Relaxed surfaces of SiAsS (Pnna)

Miller indices refer to the conventional cell with roughly a = 11.6 Å, b = 9.6 Å, c = 4.8 Å. A slab's termination, or an adsorbate's site, needn't be the most stable one. Unless it was free, the lattice is the bulk crystal's, which may come from another functional.

A (100) slab (8 As, 8 S and 8 Si atoms), relaxed in r2SCAN+rVV10:
24
Lattice="4.7881 0 0 0 9.5276 0 0 0 22.5952" pbc="T T F"
S 0.297 0.99 6.8
S 2.097 3.774 6.8
As 4.441 6.247 6.811
As 2.742 8.044 6.811
Si 1.197 2.382 8.143
Si 3.863 0.004 8.263
Si 3.319 4.76 8.263
Si 1.197 7.146 8.383
As 2.738 1.484 9.72
As 4.444 3.28 9.72
S 2.102 5.756 9.725
S 0.292 8.535 9.725
S 4.496 0.992 12.87
S 2.686 3.772 12.87
As 0.344 6.248 12.875
As 2.05 8.043 12.875
Si 3.591 2.382 14.212
Si 1.469 4.767 14.332
Si 0.925 9.524 14.332
Si 3.591 7.146 14.452
As 2.047 1.483 15.785
As 0.347 3.28 15.785
S 2.691 5.754 15.795
S 4.492 8.538 15.795

A (100) slab (16 As, 16 S and 16 Si atoms), relaxed in r2SCAN+rVV10 with the first 24 atoms held:
48
Lattice="4.7881 0 0 0 9.5276 0 0 0 34.2166" pbc="T T F"
S 4.491 0.98 12.751
S 2.691 3.784 12.751
As 0.341 6.254 12.764
As 2.053 8.038 12.764
Si 3.591 2.382 14.076
Si 0.931 0 14.203
Si 1.463 4.764 14.203
Si 3.591 7.146 14.33
As 2.053 1.49 15.642
As 0.341 3.274 15.642
S 2.691 5.744 15.655
S 4.491 8.547 15.655
S 0.297 0.98 18.561
S 2.097 3.784 18.561
As 4.447 6.254 18.574
As 2.735 8.038 18.574
Si 1.197 2.382 19.886
Si 3.857 0 20.014
Si 3.325 4.764 20.014
Si 1.197 7.146 20.141
As 2.735 1.49 21.453
As 4.447 3.274 21.453
S 2.097 5.744 21.466
S 0.297 8.547 21.466
S 0.297 0.991 6.695
S 2.097 3.773 6.695
As 4.442 6.247 6.705
As 2.741 8.044 6.705
Si 1.197 2.382 8.038
Si 3.862 0.004 8.157
Si 3.32 4.76 8.157
Si 1.197 7.146 8.28
As 2.737 1.484 9.616
As 4.446 3.28 9.616
S 2.105 5.756 9.621
S 0.289 8.535 9.621
S 4.5 0.992 24.596
S 2.683 3.771 24.596
As 0.343 6.248 24.601
As 2.051 8.044 24.601
Si 3.591 2.382 25.937
Si 1.468 4.768 26.06
Si 0.926 9.524 26.06
Si 3.591 7.146 26.179
As 2.048 1.483 27.511
As 0.346 3.28 27.511
S 2.691 5.755 27.522
S 4.491 8.537 27.522
